Relaxed structures from a DFT study of SiBr3I adsorbed on Si-terminated TaSi2(10-12)

They can include metastable forms and reference structures, such as a clean host or a free molecule. Learned potentials proposed many of the starting structures, and made any amorphous part.

A slab (Br3ISi61Ta27), relaxed in rev-vdW-DF2 with the first 45 atoms held:
92
Lattice="14.3049 0 0 -4.6427 10.6756 0 0 0 27.5" pbc="T T F"
Si 10.787 1.638 6
Si 6.519 2.264 6.038
Si -0.298 5.197 6
Si 9.74 5.822 6.038
Si 2.923 8.755 6
Si -1.344 9.381 6.038
Si 13.721 0.529 6.488
Si 2.636 4.087 6.488
Si 5.857 7.646 6.488
Ta 8.317 0.564 6.88
Si 4.068 1.101 6.86
Ta 11.538 4.123 6.88
Si 7.289 4.66 6.86
Ta 0.454 7.681 6.88
Si 10.509 8.218 6.86
Ta 0.257 3.004 7.31
Ta 3.478 6.563 7.31
Ta 6.698 10.121 7.31
Ta 1.67 0.107 7.74
Ta 4.891 3.665 7.74
Ta 8.112 7.224 7.74
Si 9.069 3.049 7.759
Si -2.015 6.607 7.759
Si 1.205 10.166 7.759
Si 12.182 1.921 8.132
Si 1.098 5.48 8.132
Si 4.319 9.038 8.132
Si 6.761 2.045 8.581
Si 2.493 2.671 8.62
Si 9.981 5.604 8.581
Si 5.714 6.229 8.62
Si -1.103 9.162 8.581
Si 8.935 9.788 8.62
Si 9.695 0.936 9.069
Si -1.389 4.494 9.069
Si 1.831 8.053 9.069
Si 0.042 1.508 9.442
Si 3.263 5.067 9.442
Si 6.483 8.625 9.442
Ta 4.291 0.971 9.461
Ta 7.512 4.53 9.461
Ta 10.733 8.088 9.461
Ta 10.536 3.411 9.891
Ta -0.548 6.97 9.891
Ta 2.672 10.528 9.891
Ta 11.949 0.515 10.299
Si 5.045 3.44 10.314
Ta 0.865 4.073 10.303
Si 8.271 6.999 10.313
Ta 4.083 7.633 10.301
Si -2.818 10.559 10.313
Si 8.178 2.326 10.698
Si 11.399 5.885 10.699
Si 0.316 9.443 10.697
Si 12.777 3.083 11.176
Si 5.916 6.011 11.239
Si 1.694 6.643 11.174
Si 4.913 10.2 11.173
Si 2.701 2.458 11.261
Si 9.142 9.575 11.259
Si 5.65 1.359 11.715
Si 8.866 4.92 11.723
Si -2.216 8.478 11.714
Ta 0.286 1.408 12.024
Ta 3.508 4.969 12.023
Ta 6.726 8.525 12.017
Si 10.401 1.926 12.209
Si -0.679 5.481 12.207
Si 2.54 9.042 12.208
Ta 3.325 0.23 12.389
Ta 6.544 3.789 12.39
Ta 9.764 7.348 12.393
Ta 7.915 0.913 12.841
Ta 11.135 4.471 12.84
Ta 0.05 8.031 12.839
Si 12.204 0.257 12.941
Si 1.127 3.821 12.944
Si 4.354 7.383 12.94
Si 4.157 2.668 13.241
Si 7.33 6.234 13.227
Si -3.708 9.789 13.24
Si 12.751 2.628 13.578
Si 8.869 3.31 13.625
Si 1.68 6.202 13.576
Si -2.209 6.866 13.613
Si 4.909 9.763 13.577
Si 1.006 10.43 13.62
I 9.333 6.68 16.45
Br 5.695 7.817 16.635
Br 8.268 10.349 16.554
Si 7.748 8.33 17.323
Br 7.784 8.366 19.535

A slab (Br3ISi61Ta27), relaxed in rev-vdW-DF2 with the first 45 atoms held:
92
Lattice="14.3049 0 0 -4.6427 10.6756 0 0 0 27.5" pbc="T T F"
Si 10.787 1.638 6
Si 6.519 2.264 6.038
Si -0.298 5.197 6
Si 9.74 5.822 6.038
Si 2.923 8.755 6
Si -1.344 9.381 6.038
Si 13.721 0.529 6.488
Si 2.636 4.087 6.488
Si 5.857 7.646 6.488
Ta 8.317 0.564 6.88
Si 4.068 1.101 6.86
Ta 11.538 4.123 6.88
Si 7.289 4.66 6.86
Ta 0.454 7.681 6.88
Si 10.509 8.218 6.86
Ta 0.257 3.004 7.31
Ta 3.478 6.563 7.31
Ta 6.698 10.121 7.31
Ta 1.67 0.107 7.74
Ta 4.891 3.665 7.74
Ta 8.112 7.224 7.74
Si 9.069 3.049 7.759
Si -2.015 6.607 7.759
Si 1.205 10.166 7.759
Si 12.182 1.921 8.132
Si 1.098 5.48 8.132
Si 4.319 9.038 8.132
Si 6.761 2.045 8.581
Si 2.493 2.671 8.62
Si 9.981 5.604 8.581
Si 5.714 6.229 8.62
Si -1.103 9.162 8.581
Si 8.935 9.788 8.62
Si 9.695 0.936 9.069
Si -1.389 4.494 9.069
Si 1.831 8.053 9.069
Si 0.042 1.508 9.442
Si 3.263 5.067 9.442
Si 6.483 8.625 9.442
Ta 4.291 0.971 9.461
Ta 7.512 4.53 9.461
Ta 10.733 8.088 9.461
Ta 10.536 3.411 9.891
Ta -0.548 6.97 9.891
Ta 2.672 10.528 9.891
Ta 11.949 0.518 10.303
Si 5.045 3.443 10.308
Ta 0.864 4.077 10.308
Si 8.268 7.002 10.311
Ta 4.086 7.632 10.303
Si -2.817 10.573 10.306
Si 8.179 2.328 10.694
Si 11.4 5.875 10.732
Si 0.317 9.446 10.692
Si 12.774 3.095 11.166
Si 1.693 6.64 11.173
Si 9.149 9.582 11.248
Si 4.918 10.2 11.173
Si 2.708 2.468 11.257
Si 5.929 6.023 11.253
Si 5.648 1.365 11.716
Si 8.896 4.923 11.717
Si -2.198 8.507 11.667
Ta 0.297 1.41 12.015
Ta 3.513 4.972 12.025
Ta 6.735 8.527 12.023
Si 10.411 1.914 12.205
Si -0.684 5.493 12.243
Si 2.544 9.041 12.204
Ta 3.326 0.242 12.382
Ta 6.548 3.795 12.375
Ta 9.764 7.368 12.392
Ta 7.912 0.903 12.831
Ta 0.058 8.043 12.838
Si 12.222 0.23 12.948
Si 1.131 3.828 12.95
Ta 11.158 4.465 12.933
Si 4.362 7.364 12.946
Si 4.149 2.67 13.243
Si 7.386 6.227 13.235
Si -3.711 9.797 13.234
Si 12.795 2.582 13.531
Si 8.829 3.285 13.568
Si 1.684 6.211 13.577
Si -2.221 6.999 13.582
Si 4.864 9.722 13.571
Si 1.002 10.431 13.618
I 11.287 5.077 15.932
Br 10.262 1.375 16.436
Br -0.547 2.243 16.847
Si 11.664 2.914 17.204
Br 11.361 3.307 19.365

A slab (Br3ISi61Ta27), relaxed in rev-vdW-DF2 with the first 45 atoms held:
92
Lattice="14.3049 0 0 -4.6427 10.6756 0 0 0 27.5" pbc="T T F"
Si 10.787 1.638 6
Si 6.519 2.264 6.038
Si -0.298 5.197 6
Si 9.74 5.822 6.038
Si 2.923 8.755 6
Si -1.344 9.381 6.038
Si 13.721 0.529 6.488
Si 2.636 4.087 6.488
Si 5.857 7.646 6.488
Ta 8.317 0.564 6.88
Si 4.068 1.101 6.86
Ta 11.538 4.123 6.88
Si 7.289 4.66 6.86
Ta 0.454 7.681 6.88
Si 10.509 8.218 6.86
Ta 0.257 3.004 7.31
Ta 3.478 6.563 7.31
Ta 6.698 10.121 7.31
Ta 1.67 0.107 7.74
Ta 4.891 3.665 7.74
Ta 8.112 7.224 7.74
Si 9.069 3.049 7.759
Si -2.015 6.607 7.759
Si 1.205 10.166 7.759
Si 12.182 1.921 8.132
Si 1.098 5.48 8.132
Si 4.319 9.038 8.132
Si 6.761 2.045 8.581
Si 2.493 2.671 8.62
Si 9.981 5.604 8.581
Si 5.714 6.229 8.62
Si -1.103 9.162 8.581
Si 8.935 9.788 8.62
Si 9.695 0.936 9.069
Si -1.389 4.494 9.069
Si 1.831 8.053 9.069
Si 0.042 1.508 9.442
Si 3.263 5.067 9.442
Si 6.483 8.625 9.442
Ta 4.291 0.971 9.461
Ta 7.512 4.53 9.461
Ta 10.733 8.088 9.461
Ta 10.536 3.411 9.891
Ta -0.548 6.97 9.891
Ta 2.672 10.528 9.891
Ta 11.95 0.519 10.304
Si 5.042 3.442 10.305
Ta 0.862 4.077 10.301
Si 8.269 7.004 10.307
Ta 4.086 7.634 10.302
Si -2.815 10.568 10.307
Si 8.178 2.322 10.695
Si 11.402 5.883 10.727
Si 0.316 9.444 10.692
Si 12.773 3.091 11.168
Si 5.924 6.025 11.248
Si 1.695 6.639 11.167
Si 4.917 10.199 11.174
Si 2.706 2.465 11.256
Si 9.145 9.584 11.254
Si 5.646 1.364 11.717
Si 8.892 4.926 11.719
Si -2.203 8.497 11.682
Ta 0.293 1.41 12.016
Ta 3.512 4.972 12.026
Ta 6.734 8.529 12.023
Si 10.418 1.919 12.216
Si -0.676 5.485 12.23
Si 2.542 9.037 12.205
Ta 3.326 0.238 12.383
Ta 6.536 3.799 12.368
Ta 9.767 7.367 12.38
Ta 7.909 0.896 12.835
Ta 0.051 8.036 12.834
Si 1.141 3.829 12.934
Ta 11.153 4.477 12.93
Si 4.359 7.375 12.945
Si 12.222 0.24 12.951
Si 4.149 2.668 13.243
Si 7.373 6.236 13.229
Si -3.703 9.789 13.235
Si 12.812 2.612 13.543
Si 8.794 3.257 13.552
Si 1.696 6.226 13.571
Si -2.221 6.953 13.591
Si 4.882 9.739 13.576
Si 0.998 10.426 13.617
I 10.558 4.511 15.877
Br 0.069 4.295 16.586
Si -1.785 5.252 17.374
Br -1.534 7.46 17.363
Br 12.123 4.542 19.444

A slab (Br3ISi61Ta27), relaxed in rev-vdW-DF2 with the first 45 atoms held:
92
Lattice="14.3049 0 0 -4.6427 10.6756 0 0 0 27.5" pbc="T T F"
Si 10.787 1.638 6
Si 6.519 2.264 6.038
Si -0.298 5.197 6
Si 9.74 5.822 6.038
Si 2.923 8.755 6
Si -1.344 9.381 6.038
Si 13.721 0.529 6.488
Si 2.636 4.087 6.488
Si 5.857 7.646 6.488
Ta 8.317 0.564 6.88
Si 4.068 1.101 6.86
Ta 11.538 4.123 6.88
Si 7.289 4.66 6.86
Ta 0.454 7.681 6.88
Si 10.509 8.218 6.86
Ta 0.257 3.004 7.31
Ta 3.478 6.563 7.31
Ta 6.698 10.121 7.31
Ta 1.67 0.107 7.74
Ta 4.891 3.665 7.74
Ta 8.112 7.224 7.74
Si 9.069 3.049 7.759
Si -2.015 6.607 7.759
Si 1.205 10.166 7.759
Si 12.182 1.921 8.132
Si 1.098 5.48 8.132
Si 4.319 9.038 8.132
Si 6.761 2.045 8.581
Si 2.493 2.671 8.62
Si 9.981 5.604 8.581
Si 5.714 6.229 8.62
Si -1.103 9.162 8.581
Si 8.935 9.788 8.62
Si 9.695 0.936 9.069
Si -1.389 4.494 9.069
Si 1.831 8.053 9.069
Si 0.042 1.508 9.442
Si 3.263 5.067 9.442
Si 6.483 8.625 9.442
Ta 4.291 0.971 9.461
Ta 7.512 4.53 9.461
Ta 10.733 8.088 9.461
Ta 10.536 3.411 9.891
Ta -0.548 6.97 9.891
Ta 2.672 10.528 9.891
Ta 11.949 0.517 10.302
Si 5.05 3.448 10.306
Ta 0.867 4.079 10.308
Si 8.261 7 10.302
Ta 4.084 7.636 10.303
Si -2.815 10.565 10.308
Si 8.179 2.328 10.691
Si 11.399 5.881 10.695
Si 0.319 9.444 10.729
Si 1.691 6.645 11.148
Si 12.781 3.081 11.175
Si 9.146 9.586 11.246
Si 4.917 10.195 11.159
Si 2.705 2.464 11.255
Si 5.926 6.024 11.257
Si 5.657 1.375 11.689
Si 8.866 4.922 11.717
Si -2.188 8.486 11.707
Ta 0.293 1.411 12.024
Ta 3.517 4.964 12.013
Ta 6.734 8.529 12.027
Si 10.407 1.92 12.206
Si -0.666 5.473 12.222
Si 2.544 9.05 12.23
Ta 3.326 0.245 12.385
Ta 6.547 3.796 12.382
Ta 9.754 7.359 12.363
Ta 7.914 0.921 12.831
Ta 11.128 4.451 12.834
Si 12.227 0.258 12.945
Si 4.355 7.398 12.941
Ta 0.073 8.028 12.931
Si 1.142 3.801 12.954
Si 4.16 2.671 13.237
Si 7.367 6.225 13.243
Si -3.705 9.79 13.228
Si 1.762 6.187 13.514
Si -2.301 6.821 13.528
Si 12.745 2.621 13.578
Si 8.861 3.31 13.618
Si 4.941 9.808 13.561
Si 1.002 10.506 13.605
I -0.497 7.873 15.87
Br 3.011 9.458 16.673
Br 2.687 5.858 16.751
Si 1.668 7.788 17.262
Br 1.19 7.822 19.434

A slab (Br3ISi61Ta27), relaxed in rev-vdW-DF2 with the first 45 atoms held:
92
Lattice="14.3049 0 0 -4.6427 10.6756 0 0 0 27.5" pbc="T T F"
Si 10.787 1.638 6
Si 6.519 2.264 6.038
Si -0.298 5.197 6
Si 9.74 5.822 6.038
Si 2.923 8.755 6
Si -1.344 9.381 6.038
Si 13.721 0.529 6.488
Si 2.636 4.087 6.488
Si 5.857 7.646 6.488
Ta 8.317 0.564 6.88
Si 4.068 1.101 6.86
Ta 11.538 4.123 6.88
Si 7.289 4.66 6.86
Ta 0.454 7.681 6.88
Si 10.509 8.218 6.86
Ta 0.257 3.004 7.31
Ta 3.478 6.563 7.31
Ta 6.698 10.121 7.31
Ta 1.67 0.107 7.74
Ta 4.891 3.665 7.74
Ta 8.112 7.224 7.74
Si 9.069 3.049 7.759
Si -2.015 6.607 7.759
Si 1.205 10.166 7.759
Si 12.182 1.921 8.132
Si 1.098 5.48 8.132
Si 4.319 9.038 8.132
Si 6.761 2.045 8.581
Si 2.493 2.671 8.62
Si 9.981 5.604 8.581
Si 5.714 6.229 8.62
Si -1.103 9.162 8.581
Si 8.935 9.788 8.62
Si 9.695 0.936 9.069
Si -1.389 4.494 9.069
Si 1.831 8.053 9.069
Si 0.042 1.508 9.442
Si 3.263 5.067 9.442
Si 6.483 8.625 9.442
Ta 4.291 0.971 9.461
Ta 7.512 4.53 9.461
Ta 10.733 8.088 9.461
Ta 10.536 3.411 9.891
Ta -0.548 6.97 9.891
Ta 2.672 10.528 9.891
Ta 11.949 0.515 10.299
Si 5.046 3.44 10.314
Ta 0.865 4.073 10.303
Si 8.271 6.999 10.313
Ta 4.083 7.632 10.3
Si -2.818 10.559 10.313
Si 8.179 2.326 10.698
Si 11.399 5.885 10.699
Si 0.316 9.443 10.697
Si 12.777 3.083 11.177
Si 5.916 6.011 11.239
Si 1.693 6.643 11.174
Si 4.913 10.2 11.173
Si 2.701 2.458 11.262
Si 9.142 9.575 11.259
Si 5.65 1.359 11.715
Si 8.866 4.92 11.723
Si -2.216 8.478 11.714
Ta 0.286 1.408 12.024
Ta 3.508 4.969 12.023
Ta 6.726 8.525 12.017
Si 10.401 1.926 12.209
Si -0.679 5.482 12.207
Si 2.541 9.042 12.208
Ta 3.325 0.23 12.389
Ta 6.544 3.789 12.39
Ta 9.764 7.349 12.393
Ta 7.915 0.913 12.841
Ta 11.135 4.471 12.84
Ta 0.05 8.031 12.839
Si 12.204 0.256 12.94
Si 1.126 3.821 12.944
Si 4.354 7.383 12.939
Si 4.158 2.668 13.241
Si 7.329 6.234 13.226
Si -3.709 9.788 13.241
Si 12.75 2.627 13.578
Si 8.869 3.309 13.625
Si 1.68 6.203 13.576
Si -2.21 6.866 13.613
Si 4.909 9.763 13.578
Si 1.006 10.43 13.62
I 9.317 6.652 16.45
Br 5.645 7.676 16.624
Br 8.14 10.285 16.56
Si 7.678 8.249 17.321
Br 7.705 8.279 19.534
